Relaxed surfaces of ScAlO3 (P63cm)

Miller indices refer to the conventional cell with roughly a = 5.6 Å, c = 11.3 Å. A slab's termination, or an adsorbate's site, needn't be the most stable one. Unless it was free, the lattice is the bulk crystal's, which may come from another functional.

A (11-20) slab (24 Al, 72 O and 24 Sc atoms), relaxed in r2SCAN:
120
Lattice="9.6879 0 0 0 11.3341 0 0 0 25.4418" pbc="T T F"
O 0 1.632 7.419
O 3.136 9.636 7.535
O 6.552 9.636 7.535
O 3.32 1.759 7.586
O 6.368 1.759 7.586
O 0 9.514 7.66
Al 3.227 0.024 7.888
Al 6.461 0.024 7.888
Al 0 11.248 7.881
Sc 1.587 2.486 8.538
Sc 8.101 2.486 8.538
Sc 4.844 3.047 8.534
Sc 1.646 8.357 8.536
Sc 8.042 8.357 8.536
O 4.844 5.267 8.605
O 1.615 6.027 8.558
O 8.073 6.027 8.558
Sc 4.844 8.924 8.579
O 1.611 0.162 8.722
O 8.077 0.162 8.722
O 4.844 11.154 8.732
O 0 3.796 9.178
Al 0 5.711 9.284
Al 3.22 5.666 9.299
Al 6.468 5.666 9.299
O 3.435 7.577 9.312
O 6.253 7.577 9.312
O 3.01 3.766 9.422
O 6.678 3.766 9.422
O 0 7.638 9.58
O 4.844 1.877 10.27
O 1.766 9.498 10.343
O 7.922 9.498 10.343
O 1.47 1.838 10.508
O 8.217 1.838 10.508
Al 1.624 11.324 10.546
Al 8.064 11.324 10.546
Al 4.844 0.025 10.558
O 4.844 9.524 10.597
O 0 5.448 11.22
O 3.224 5.848 11.229
O 6.464 5.848 11.229
Sc 3.209 2.727 11.316
Sc 6.479 2.727 11.316
Sc 0 3.164 11.287
Sc 3.244 8.284 11.305
Sc 6.444 8.284 11.305
Sc 0 8.764 11.318
O 3.231 0.186 11.412
O 6.457 0.186 11.412
O 0 11.074 11.407
O 4.844 3.852 12.061
Al 1.614 5.691 12.147
Al 4.844 5.672 12.136
Al 8.074 5.691 12.147
O 1.494 7.529 12.173
O 8.194 7.529 12.173
O 1.726 3.861 12.306
O 7.961 3.861 12.306
O 4.844 7.497 12.398
O 0 1.83 13.044
O 3.117 9.528 13.136
O 6.57 9.528 13.136
Al 0 0.005 13.306
Al 3.23 0.024 13.295
Al 6.457 0.024 13.295
O 3.35 1.862 13.269
O 6.338 1.862 13.269
O 0 9.519 13.381
O 4.844 5.407 14.035
O 1.613 5.853 14.029
O 8.075 5.853 14.029
Sc 1.6 2.617 14.137
Sc 8.088 2.617 14.137
Sc 4.844 3.097 14.123
Sc 1.635 8.394 14.126
Sc 8.053 8.394 14.126
O 1.62 0.181 14.212
O 8.068 0.181 14.212
Sc 4.844 8.831 14.154
O 4.844 11.115 14.222
O 0 3.857 14.845
Al 0 5.692 14.884
Al 3.22 5.657 14.896
Al 6.468 5.657 14.896
O 3.373 7.505 14.934
O 6.314 7.505 14.934
O 3.078 3.831 15.098
O 6.61 3.831 15.098
O 0 7.544 15.172
O 4.844 1.971 15.862
O 1.834 9.433 16.02
O 7.854 9.433 16.02
Al 1.624 -0.001 16.143
Al 8.063 -0.001 16.143
O 1.409 1.91 16.13
O 8.279 1.91 16.13
Al 4.844 0.044 16.158
O 4.844 9.463 16.263
O 0 5.487 16.71
O 3.233 5.829 16.72
O 6.455 5.829 16.72
O 0 10.934 16.837
O 3.229 0.36 16.884
O 6.459 0.36 16.884
Sc 3.198 2.69 16.906
Sc 6.49 2.69 16.906
Sc 0 3.257 16.863
Sc 3.257 8.153 16.904
Sc 6.431 8.153 16.904
Sc 0 8.714 16.908
Al 4.844 5.581 17.561
Al 1.617 5.691 17.554
Al 8.071 5.691 17.554
O 4.844 3.847 17.782
O 1.708 3.969 17.907
O 7.98 3.969 17.907
O 1.524 7.426 17.856
O 8.164 7.426 17.856
O 4.844 7.299 18.023

A (10-10) slab (18 Al, 54 O and 18 Sc atoms), relaxed in r2SCAN with the first 30 atoms held:
90
Lattice="5.5933 0 0 0 11.3341 0 0 0 27.9416" pbc="T T F"
O 1.936 1.846 12.294
O 3.657 7.513 12.294
Al 1.862 0.007 12.423
O 0 0.174 12.418
Sc 0 2.663 12.418
Al 3.731 5.674 12.423
O 0 5.841 12.418
Sc 0 8.33 12.418
O 3.8 3.845 12.541
O 1.794 9.512 12.541
O 1.003 3.845 13.91
O 4.59 9.512 13.91
Al 4.658 0.007 14.029
O 2.797 0.174 14.033
Sc 2.797 2.663 14.033
Al 0.935 5.674 14.029
O 2.797 5.841 14.033
Sc 2.797 8.33 14.033
O 4.733 1.846 14.158
O 0.86 7.513 14.158
Al 1.87 0.007 15.648
O 1.721 1.846 15.648
Sc 0 3.12 15.648
O 3.587 3.845 15.648
O 0 5.441 15.648
Al 3.724 5.674 15.648
O 3.873 7.513 15.648
Sc 0 8.787 15.648
O 2.006 9.512 15.648
O 0 11.108 15.648
O 4.733 1.774 7.53
O 1.207 3.923 7.485
O 0.861 7.441 7.53
O 4.387 9.59 7.485
O 2.66 0.365 7.682
Sc 2.766 2.515 7.726
O 2.933 6.032 7.682
Sc 2.827 8.182 7.726
Al 4.4 0.026 7.768
Al 1.193 5.693 7.768
Sc 0.004 3.046 9.04
O 3.677 3.829 9.014
Sc 5.59 8.713 9.04
O 1.917 9.496 9.014
Al 1.776 0.039 9.187
O 0.054 5.521 9.211
Al 3.818 5.706 9.187
O 5.54 11.188 9.211
O 1.74 1.901 9.362
O 3.853 7.568 9.362
O 4.553 1.865 10.711
O 1.04 7.532 10.711
Al 4.638 0.036 10.828
Sc 2.786 3.101 10.833
O 2.843 5.473 10.791
Al 0.956 5.703 10.828
Sc 2.807 8.768 10.833
O 2.75 11.14 10.791
O 0.84 3.867 10.895
O 4.754 9.534 10.895
O 4.73 1.85 17.133
O 0.863 7.517 17.133
Al 4.633 0.016 17.242
Sc 2.8 2.647 17.237
Al 0.96 5.683 17.242
Sc 2.794 8.314 17.237
O 2.755 0.193 17.279
O 2.838 5.86 17.279
O 1.022 3.854 17.397
O 4.571 9.521 17.397
O 3.871 3.816 18.702
O 1.722 9.483 18.702
Al 1.777 0.011 18.877
O 5.541 0.227 18.853
Al 3.816 5.678 18.877
O 0.053 5.894 18.853
O 1.933 1.885 19.044
Sc 0.002 2.656 19.016
O 3.661 7.552 19.044
Sc 5.591 8.323 19.016
Al 4.398 0.024 20.297
Sc 2.833 3.201 20.339
Al 1.195 5.691 20.297
Sc 2.76 8.869 20.339
O 2.935 5.347 20.384
O 2.658 11.014 20.384
O 0.86 3.941 20.522
O 4.733 9.608 20.522
O 4.382 1.792 20.589
O 1.211 7.459 20.589

A (21-30) slab (36 Al, 108 O and 36 Sc atoms), relaxed in r2SCAN with the first 79 atoms held:
180
Lattice="11.3341 0 0 0 14.7985 0 0 0 26.6828" pbc="T T F"
O 9.512 8.675 11.112
Al 5.674 3.872 11.161
Al 0.007 8.804 11.156
O 1.846 8.944 11.205
O 0.174 13.741 11.158
Sc 2.663 13.741 11.158
O 5.841 13.741 11.158
Sc 8.33 13.741 11.158
O 3.845 3.769 11.251
O 3.845 0.678 11.629
O 1.846 5.61 11.627
Al 5.674 0.704 11.763
Al 0.007 5.638 11.773
Sc 3.12 10.57 11.768
O 5.441 10.57 11.768
Sc 8.787 10.57 11.768
O 11.108 10.57 11.768
O 7.513 0.732 11.909
O 9.512 5.664 11.907
O 9.512 2.573 12.286
O 7.513 12.196 12.332
Al 0.007 2.47 12.375
O 0.174 7.399 12.379
Sc 2.663 7.399 12.379
O 5.841 7.399 12.379
Sc 8.33 7.399 12.379
Al 5.674 12.337 12.38
O 3.845 12.466 12.425
O 1.846 2.358 12.473
O 7.513 9.27 12.895
O 9.512 13.96 12.943
O 0.174 4.228 12.989
Sc 2.663 4.228 12.989
O 5.841 4.228 12.989
Sc 8.33 4.228 12.989
Al 5.674 9.157 12.992
Al 0.007 14.089 12.987
O 1.846 14.23 13.036
O 3.845 9.054 13.082
O 3.845 5.963 13.46
O 1.846 10.896 13.458
Sc 3.12 1.057 13.599
O 5.441 1.057 13.599
Sc 8.787 1.057 13.599
O 11.108 1.057 13.599
Al 5.674 5.989 13.594
Al 0.007 10.924 13.604
O 7.513 6.017 13.74
O 9.512 10.949 13.738
O 9.512 7.859 14.117
O 7.513 2.683 14.162
Al 5.674 2.824 14.211
Al 0.007 7.755 14.206
O 0.174 12.684 14.209
Sc 2.663 12.684 14.209
O 5.841 12.684 14.209
Sc 8.33 12.684 14.209
O 3.845 2.953 14.256
O 1.846 7.643 14.304
O 7.513 14.555 14.726
O 9.512 4.447 14.773
Al 0.007 4.576 14.818
O 0.174 9.513 14.82
Sc 2.663 9.513 14.82
O 5.841 9.513 14.82
Sc 8.33 9.513 14.82
Al 5.674 14.442 14.823
O 1.846 4.716 14.867
O 3.845 14.339 14.912
O 1.846 1.382 15.289
O 3.845 11.248 15.291
Al 0.007 1.41 15.435
Sc 3.12 6.342 15.43
O 5.441 6.342 15.43
Sc 8.787 6.342 15.43
O 11.108 6.342 15.43
Al 5.674 11.274 15.425
O 9.512 1.436 15.569
O 7.513 11.302 15.571
O 9.582 12.943 7.427
O 1.795 13.212 7.484
Al 0.002 13.194 7.742
O 1.659 9.858 7.899
O 9.514 9.891 8.139
O 11.032 0.059 8.243
O 5.346 14.6 8.212
Sc 3.215 14.671 8.248
Al 11.256 9.953 8.31
Sc 8.859 14.781 8.259
O 7.457 1.523 8.543
O 9.612 6.784 8.606
O 3.942 1.798 8.699
O 1.777 6.63 8.683
Sc 2.472 11.591 8.731
Sc 8.374 11.626 8.713
Al 5.691 1.432 8.831
O 6.039 11.584 8.798
O 0.169 11.695 8.829
Al 0.024 6.755 8.907
O 7.602 13.523 9.208
O 9.652 3.434 9.28
O 1.791 3.704 9.323
Sc 2.533 8.482 9.314
Al 5.703 13.243 9.304
Sc 8.336 8.423 9.351
O 0.164 8.504 9.406
O 6.013 8.457 9.418
O 3.789 13.119 9.42
Al 0.054 3.564 9.564
O 3.798 10.175 9.689
O 1.896 0.312 9.759
Sc 3.095 5.31 9.947
Al 5.713 10.169 9.853
Al 0.017 0.391 9.96
Sc 8.892 5.291 9.956
O 11.14 5.335 10.028
O 9.494 0.418 10.139
O 5.318 5.31 10.067
O 7.644 10.225 10.077
Sc 2.728 2.177 10.428
Sc 8.299 2.164 10.439
O 7.585 6.829 10.471
Al 5.674 7.031 10.47
O 3.769 7.254 10.491
O 9.505 12.095 10.451
O 0.213 2.086 10.597
O 5.873 2.088 10.557
Al 11.322 12.009 10.626
O 1.825 11.85 10.668
O 7.534 4.004 10.997
O 0.112 3.2 16.027
O 5.759 3.2 15.982
O 7.492 7.955 15.977
Al 5.657 8.083 15.963
O 9.413 13.222 16.011
Sc 2.677 3.109 16.145
Sc 8.461 3.124 16.137
O 3.835 8.271 16.085
Al 11.316 13.068 16.111
O 1.898 12.872 16.199
O 7.543 5.006 16.488
O 0.287 14.785 16.549
Sc 8.186 0.002 16.645
Al 5.659 4.888 16.637
Sc 2.64 14.77 16.643
O 5.867 14.754 16.566
O 9.409 9.68 16.7
Al 11.317 9.907 16.719
O 1.904 10.092 16.731
O 3.799 4.838 16.794
Al 5.631 1.728 17.015
O 1.929 6.755 17.064
O 10.942 11.618 17.134
O 3.887 1.649 17.153
Sc 3.21 11.637 17.233
O 5.468 11.587 17.178
Al -0.001 6.838 17.302
Sc 8.732 11.627 17.253
O 7.37 1.789 17.396
O 9.431 6.768 17.461
Al 5.689 13.338 17.682
Al 11.329 3.853 17.76
O 5.813 8.382 17.762
O 0.304 8.508 17.793
Sc 2.69 8.529 17.846
O 9.551 3.791 17.93
Sc 8.139 8.452 17.88
O 7.444 13.289 17.938
O 3.944 13.489 17.943
O 1.733 3.453 18.013
Sc 2.52 5.356 18.338
Sc 8.201 5.36 18.348
Al 5.667 10.125 18.272
O 5.959 5.223 18.352
O 0.322 5.477 18.395
O 7.41 10.299 18.508
O 3.929 10.114 18.594
Al 5.611 6.878 18.857
O 3.832 6.923 19.036
O 7.372 7.073 19.285
